Relaxed structures: In0.9375Al0.0625As/In0.25Al0.5Ga0.25Sb on In0.0625Ga0.9375Sb(110)

Each layer is strained to the substrate's lattice, and an alloy is one quasirandom cell.

Bulk In0.9375Al0.0625As, strained in its (110) plane (In0.9375Al0.0625As), relaxed in r2SCAN+rVV10:
{"group": "Pmm2", "cell": {"a": 8.497, "b": 8.676, "c": 12.27}, "sites": [["Al", "1d", 0.5, 0.5, 0.7497], ["As", "2e", 0.25, 0, 0.8757], ["As", "2e", 0.2512, 0, 0.3782], ["As", "2f", 0.25, 0.5, 0.3758], ["As", "2f", 0.2617, 0.5, 0.8683], ["As", "2g", 0, 0.2499, 0.6259], ["As", "2g", 0, 0.2511, 0.1235], ["As", "2h", 0.5, 0.25, 0.1257], ["As", "2h", 0.5, 0.2619, 0.6333], ["In", "1a", 0, 0, 0.2494], ["In", "1a", 0, 0, 0.7491], ["In", "1b", 0, 0.5, 0.2486], ["In", "1b", 0, 0.5, 0.7492], ["In", "1c", 0.5, 0, 0.2496], ["In", "1c", 0.5, 0, 0.749], ["In", "1d", 0.5, 0.5, 0.2491], ["In", "4i", 0.252, 0.2524, 0.9968], ["In", "4i", 0.2527, 0.252, 0.5016]]}

Bulk In0.25Al0.5Ga0.25Sb, strained in its (110) plane (8 Al, 4 Ga, 4 In and 16 Sb atoms), relaxed in r2SCAN+rVV10:
32
Lattice="8.6762 0 0 0 12.27 0 0 0 8.9256" pbc="T T T"
Sb 2.168 4.656 1.03
Al 4.396 0.031 1.103
In 8.626 0.04 1.1
Sb 6.509 4.536 1.116
Al 4.381 6.123 1.104
Al 8.633 6.127 1.107
Sb 6.432 10.614 1.123
Sb 2.253 10.799 1.115
Sb 4.433 1.464 3.356
Sb 8.589 1.536 3.44
In 2.189 3.107 3.363
Al 6.493 3.099 3.367
Sb 4.421 7.571 3.354
Sb 8.59 7.586 3.361
In 2.176 9.201 3.371
Ga 6.495 9.188 3.374
Ga 4.386 0.032 5.589
Ga 8.626 0.029 5.592
Sb 6.495 4.574 5.579
Al 4.373 6.139 5.588
Ga 8.625 6.13 5.591
Sb 6.505 10.707 5.582
Sb 2.168 10.885 5.578
Sb 2.165 4.693 5.657
Sb 8.667 1.605 7.714
Sb 4.356 1.533 7.797
Al 2.187 3.098 7.786
Al 6.496 3.096 7.79
Sb 4.432 7.584 7.801
Sb 8.584 7.598 7.801
In 2.178 9.199 7.785
Al 6.498 9.201 7.795

A superlattice of the two layers (18 Al, 32 As, 8 Ga, 38 In and 32 Sb atoms), relaxed in r2SCAN:
128
Lattice="8.6762 0 0 0 12.27 0 0 0 34.8448" pbc="T T T"
As 2.169 4.474 1.003
As 6.505 4.476 0.997
In 4.341 6.004 1.045
In 8.671 6.003 1.031
As 6.51 10.663 1.014
In 4.348 12.21 1.044
As 2.168 10.724 1.114
In 8.667 12.208 1.072
As 4.35 1.434 3.219
As 8.666 1.441 3.232
In 2.171 2.957 3.188
In 6.506 2.958 3.165
As 0.002 7.567 3.16
As 4.338 7.568 3.168
In 2.17 9.087 3.171
In 6.507 9.088 3.165
As 6.508 4.528 5.288
As 2.171 4.559 5.306
In 4.359 6.07 5.339
In 8.658 6.071 5.336
As 2.17 10.633 5.306
In 4.362 12.121 5.342
In 8.655 12.12 5.342
As 6.508 10.539 5.405
As 0 1.447 7.438
As 4.341 1.442 7.448
In 2.172 2.969 7.415
In 6.508 2.964 7.413
In 2.171 9.091 7.436
Al 6.509 9.098 7.44
As 4.444 7.673 7.45
As 8.574 7.671 7.453
As 2.172 4.539 9.537
As 6.51 10.558 9.461
In 8.655 12.138 9.548
As 6.508 4.507 9.552
In 4.359 6.055 9.556
In 8.659 6.054 9.562
As 2.17 10.653 9.553
In 4.363 12.137 9.57
As 4.35 1.407 11.729
As 8.669 1.409 11.694
In 6.51 2.945 11.676
In 2.171 2.952 11.664
As 0.004 7.576 11.723
As 4.339 7.587 11.705
In 2.169 9.096 11.668
In 6.512 9.096 11.683
As 2.178 4.534 13.791
As 6.503 4.526 13.787
In 4.35 6.048 13.847
As 2.17 10.636 13.799
In 8.663 12.134 13.848
In 8.668 6.044 13.881
As 6.511 10.559 13.91
In 4.355 12.131 13.891
As 8.674 1.525 15.895
In 2.191 2.998 15.928
In 6.496 3 15.92
In 2.182 9.073 15.911
Al 6.498 9.064 15.893
As 4.353 1.45 16.02
As 4.448 7.64 15.976
As 8.572 7.665 16.005
Al 4.394 6.289 18.041
Al 4.399 0.075 18.056
In 8.612 0.064 18.063
Sb 2.17 4.833 18.065
Al 8.622 6.293 18.058
Sb 6.419 10.623 18.081
Sb 2.255 10.829 18.071
Sb 6.509 4.688 18.168
Sb 4.432 1.546 20.302
Sb 4.422 7.67 20.343
Sb 8.589 1.62 20.384
In 2.192 3.21 20.351
Al 6.491 3.194 20.372
Sb 8.585 7.69 20.354
In 2.176 9.3 20.381
Ga 6.491 9.289 20.385
Ga 4.383 0.145 22.557
Ga 8.626 0.141 22.564
Sb 6.492 4.655 22.59
Al 4.37 6.223 22.566
Ga 8.624 6.214 22.567
Sb 6.503 10.821 22.577
Sb 2.167 10.995 22.577
Sb 2.164 4.773 22.663
Sb 8.665 1.7 24.703
Sb 4.353 1.631 24.775
Al 2.184 3.19 24.797
Al 6.494 3.188 24.802
Sb 4.432 7.68 24.774
Sb 8.58 7.694 24.769
In 2.176 9.296 24.781
Al 6.496 9.302 24.785
Al 4.39 0.12 26.994
In 8.626 0.132 27.015
Sb 6.507 4.636 27.044
Sb 2.166 4.749 26.965
Al 4.378 6.218 27.001
Al 8.632 6.223 26.994
Sb 6.428 10.708 27.045
Sb 2.252 10.883 27.05
Sb 4.434 1.566 29.232
Sb 8.587 7.682 29.237
In 2.193 3.213 29.317
Al 6.491 3.202 29.301
Sb 4.42 7.651 29.255
In 2.179 9.289 29.319
Ga 6.489 9.275 29.298
Sb 8.588 1.641 29.353
Ga 4.392 0.127 31.447
Ga 8.619 0.124 31.494
Sb 6.499 4.649 31.535
Al 4.379 6.232 31.494
Ga 8.618 6.225 31.45
Sb 6.504 10.792 31.513
Sb 2.168 10.989 31.521
Sb 2.159 4.79 31.629
Sb 4.343 1.64 33.629
Sb 8.58 7.706 33.636
Sb 8.668 1.632 33.669
Sb 4.432 7.727 33.67
Al 2.163 3.173 33.762
Al 6.509 3.167 33.767
In 2.161 9.322 33.756
Al 6.511 9.339 33.784
